Relaxed surfaces of Pb3GeO4 (I-43m)

Miller indices refer to the conventional cell with roughly a = 6.3 Å. A slab's termination, or an adsorbate's site, needn't be the most stable one. Unless it was free, the lattice is the bulk crystal's, which may come from another functional.

A (111) slab (6 Ge, 24 O and 18 Pb atoms), relaxed in r2SCAN with the first 19 atoms held:
48
Lattice="9.2738 0 0 4.6369 8.0313 0 0 0 27.546" pbc="T T F"
O 7.83 4.521 12.3
O 10.717 4.521 12.3
O 9.274 7.021 12.3
O 4.637 2.677 12.764
Pb 2.318 1.339 12.889
Pb 6.955 1.339 12.889
Pb 4.637 5.354 12.889
Ge 9.274 5.354 12.889
O 9.274 1.667 14.193
O 6.08 7.198 14.193
O 12.467 7.198 14.193
O 9.274 5.354 14.657
Ge 0 0 14.782
Pb 4.637 0 14.782
Pb 2.318 4.016 14.782
Pb 6.955 4.016 14.782
O 3.193 1.844 16.086
O 6.08 1.844 16.086
O 4.637 4.344 16.086
O 9.274 0.941 7.962
Pb 4.637 4.613 8.011
O 5.98 6.337 8.557
O 12.568 6.337 8.557
Pb 1.904 2.251 8.666
Pb 7.37 2.251 8.666
Ge 4.637 7.465 8.881
Pb 9.274 7.794 9.174
O 4.637 4.022 10.174
O 3.29 1.429 10.458
O 5.983 1.429 10.458
O 4.637 7.98 10.548
Ge 4.637 2.478 10.994
Pb 6.975 6.343 10.951
Pb 11.573 6.343 10.951
Pb 9.274 2.375 11.077
O 4.637 7.754 16.542
Ge 4.637 2.708 16.639
Pb 6.639 6.4 16.668
Pb 11.909 6.4 16.668
O 9.274 7.242 16.965
Pb 9.274 3.514 17.697
Pb 2.786 1.006 18.442
Pb 6.488 1.006 18.442
O 4.637 2.35 18.381
O 7.946 5.192 18.502
O 10.602 5.192 18.502
Ge 9.274 6.359 18.54
O 9.274 7.78 19.549
